Relaxed point defects in HfTa5C6 (C2/m)

Each is one defect in a periodic cell, named by the atoms that it adds and removes. Nearby atoms may have rearranged, and its site needn't be the most stable one. Unless it was free, the lattice is the bulk crystal's, which may come from another functional.

Mn in place of one Hf atom (C36Hf5MnTa30, net moment 2.7 μB), relaxed in PBEsol:
72
Lattice="3.6432 0 -10.3073 -4.5552 -4.7351 -10.3067 -9.1104 0 -20.6133" pbc="T T T"
Ta -7.293 -3.171 -33.499
C -9.119 -3.141 -32.226
C -6.358 -1.54 -32.184
Ta -8.184 -1.571 -30.922
C -7.279 -3.137 -29.616
Ta -6.37 -1.557 -28.368
Ta -9.11 -3.162 -28.346
C -10.945 -3.142 -27.079
C -5.473 -3.136 -27.079
C -8.205 -1.591 -27.08
C -5.449 0 -27.066
Ta -7.289 -3.149 -25.767
Ta -10.02 -1.578 -25.764
Ta -4.558 -1.578 -25.77
C -9.105 -3.136 -24.455
C -3.633 -3.142 -24.455
C -6.372 -1.591 -24.454
C -3.662 0 -24.457
Ta -5.467 -3.162 -23.188
Ta -8.207 -1.557 -23.166
Ta -2.738 -1.564 -23.192
Ta -5.461 0 -23.191
C -1.802 -3.195 -21.877
C -7.299 -3.137 -21.918
C -4.564 -1.594 -21.919
C -7.334 0 -21.86
C -1.804 0 -21.904
Ta -3.629 -3.164 -20.615
Ta -9.11 -3.135 -20.613
Ta -6.394 -1.571 -20.612
Hf -3.645 0 -20.612
C -8.22 -1.54 -19.35
C -5.459 -3.141 -19.308
C -2.724 -1.598 -19.309
C -5.488 0 -19.323
Ta -1.815 -3.179 -18.061
Ta -7.303 0 -18.061
Ta -7.285 -3.171 -18.035
Ta -4.555 -1.573 -18.039
Ta -1.822 0 -18.036
C -3.65 -3.144 -16.774
C -6.39 -1.593 -16.772
C -0.917 -1.599 -16.772
C -3.629 0 -16.753
Ta -5.464 -3.157 -15.457
Ta -0.003 -3.157 -15.463
Ta -2.734 -1.586 -15.46
Hf -5.469 0 -15.463
Hf 0.002 0 -15.458
C -1.839 0 -14.167
C -1.817 -3.144 -14.147
C -4.55 -1.599 -14.148
C 0.923 -1.593 -14.148
Ta -3.652 -3.179 -12.86
Ta -0.912 -1.573 -12.881
Ta -3.645 0 -12.885
Ta 1.836 0 -12.86
C -2.744 -1.598 -11.612
C 0.021 0 -11.598
Ta -1.839 -3.164 -10.306
Ta -4.555 -1.6 -10.307
Hf -1.823 0 -10.308
C 1.867 0 -9.061
C -3.665 -3.195 -9.044
C -0.903 -1.594 -9.001
C -3.663 0 -9.017
Ta -2.73 -1.564 -7.728
Ta -0.006 0 -7.729
C -1.806 0 -6.463
Hf 1.822 0 -5.154
C -0.019 0 -3.854
Mn 0 0 0
